Relaxed structures: Fm-3m Cs2ZrCl6(111) on Fm-3m ZrO2(111)

1 cell of Cs2ZrCl6(111) on 4 of ZrO2(111), with [1-10] along [10-1]; the film is strained by −1.5% and −1.5% in the plane and +1.1% along its normal. The learned potential PET-MAD placed the film on the substrate, for up to three pairs of terminations. DFT then relaxed up to 6 Å on each side of the interface, with the rest of the substrate held and the rest of the film rigid, and the same atoms of each slab alone.

The interface (24 Cl, 8 Cs, 56 O and 32 Zr atoms), relaxed in r2SCAN+rVV10:
120
Lattice="7.1852 0 0 -3.5926 6.2226 0 0 0 56" pbc="T T F"
O 0.003 2.074 6.635
O 3.596 2.074 6.635
O -1.793 5.186 6.635
O 1.799 5.186 6.635
Zr 1.795 3.103 7.43
Zr 5.387 3.103 7.43
Zr -0.002 6.214 7.43
Zr 3.591 6.214 7.43
O 1.798 1.035 8.169
O 5.391 1.035 8.169
O 0.002 4.146 8.169
O 3.595 4.146 8.169
O -1.796 3.109 9.577
O 1.797 3.109 9.577
O -3.592 6.221 9.577
O 0.001 6.221 9.577
Zr 1.792 1.035 10.323
Zr 5.385 1.035 10.323
Zr -0.005 4.146 10.323
Zr 3.588 4.146 10.323
O 0.001 2.072 11.052
O 3.593 2.072 11.052
O -1.796 5.184 11.052
O 1.797 5.184 11.052
O 1.796 1.037 12.522
O 5.389 1.037 12.522
O 0 4.148 12.522
O 3.593 4.148 12.522
Zr 0 2.074 13.255
Zr 3.593 2.074 13.255
Zr -1.796 5.186 13.255
Zr 1.796 5.186 13.255
O 0 0 13.988
O 3.593 0 13.988
O -1.796 3.111 13.988
O 1.796 3.111 13.988
O 0 2.074 15.455
O 3.593 2.074 15.455
O -1.796 5.186 15.455
O 1.796 5.186 15.455
Zr 0 0 16.188
Zr 3.593 0 16.188
Zr -1.796 3.111 16.188
Zr 1.796 3.111 16.188
O 1.796 1.037 16.922
O 5.389 1.037 16.922
O 0 4.148 16.922
O 3.593 4.148 16.922
O 0 0 18.388
O 3.593 0 18.388
O -1.796 3.111 18.388
O 1.796 3.111 18.388
Zr 1.796 1.037 19.122
Zr 5.389 1.037 19.122
Zr 0 4.148 19.122
Zr 3.593 4.148 19.122
O 0 2.074 19.855
O 3.593 2.074 19.855
O -1.796 5.186 19.855
O 1.796 5.186 19.855
O 5.401 1.059 21.291
O -0.049 4.146 21.345
O 3.64 4.159 21.337
O 1.785 1.004 21.363
Zr -1.799 5.179 22.041
Zr -0.011 2.068 22.08
Zr 3.605 2.08 22.067
Zr 1.81 5.191 22.07
O 1.805 3.141 22.74
O 3.664 0.02 22.778
O 7.109 0.018 22.847
O 5.384 3.039 22.881
O -1.785 5.218 24.128
O 3.479 2.067 24.231
O 0.111 2.095 24.263
O 1.769 5.112 24.266
Zr 1.81 3.131 24.937
Zr -0.031 6.213 24.88
Zr 0.048 0.001 25.006
Zr -1.783 3.125 25.023
O 5.378 1.056 25.668
O 3.675 4.17 25.706
O 1.816 0.895 25.822
O -0.106 4.2 25.778
Cl 1.753 3.106 28.316
Cl 5.273 3.079 28.4
Cl 3.482 6.16 28.385
Cs -0.124 6.176 28.476
Zr 3.489 4.11 29.749
Cl 3.469 2.114 31.229
Cl -1.978 5.108 31.24
Cl 1.75 5.092 31.227
Cs -0.111 2.032 31.338
Cs 3.482 4.106 34.283
Cl 1.631 1.035 34.363
Cl 5.342 1.02 34.361
Cl -0.12 4.043 34.362
Zr -0.111 2.034 35.8
Cl 7.084 0.026 37.238
Cl 1.623 3.045 37.239
Cl 5.33 3.027 37.239
Cs -0.111 6.181 37.318
Cs -0.111 2.032 40.306
Cl 3.473 1.968 40.385
Cl -1.843 5.168 40.384
Cl 1.631 5.183 40.386
Zr -0.111 6.182 41.823
Cl 1.738 0.953 43.262
Cl 5.216 0.971 43.262
Cs 3.482 4.107 43.341
Cl -0.101 4.175 43.261
Cs -0.109 6.184 46.307
Cl 1.749 3.105 46.44
Cl 5.209 3.106 46.439
Cl 3.48 6.108 46.437
Zr 3.481 4.11 47.902
Cs -0.106 2.034 49.3
Cl 3.482 2.088 49.309
Cl -1.951 5.123 49.302
Cl 1.725 5.121 49.301

The strained slab of Fm-3m Cs2ZrCl6(111) alone (24 Cl, 8 Cs and 4 Zr atoms), relaxed in r2SCAN+rVV10:
36
Lattice="7.1852 0 0 -3.5926 6.2226 0 0 0 34.56" pbc="T T F"
Cl 1.737 3.119 6.793
Cl 5.244 3.127 6.78
Cs -0.095 6.204 6.795
Cl 3.486 6.162 6.803
Zr 3.495 4.127 8.193
Cl 3.495 2.118 9.646
Cl -1.959 5.118 9.661
Cl 1.765 5.12 9.668
Cs -0.099 2.05 9.789
Cl 1.648 1.038 12.833
Cl 5.359 1.023 12.831
Cl -0.103 4.046 12.832
Cs 3.498 4.109 12.753
Zr -0.094 2.037 14.27
Cl 7.1 0.029 15.709
Cl 1.64 3.048 15.709
Cl 5.347 3.03 15.709
Cs -0.094 6.184 15.788
Cs -0.094 2.035 18.776
Cl 3.489 1.972 18.855
Cl -1.826 5.171 18.854
Cl 1.648 5.186 18.856
Zr -0.094 6.185 20.293
Cl 1.754 0.956 21.732
Cl 5.232 0.974 21.732
Cl -0.085 4.178 21.732
Cs 3.498 4.11 21.811
Cs -0.092 6.187 24.777
Cl 1.766 3.108 24.911
Cl 5.226 3.109 24.909
Cl 3.497 6.111 24.908
Zr 3.497 4.113 26.373
Cs -0.089 2.037 27.771
Cl 3.498 2.091 27.78
Cl -1.935 5.126 27.772
Cl 1.741 5.124 27.771
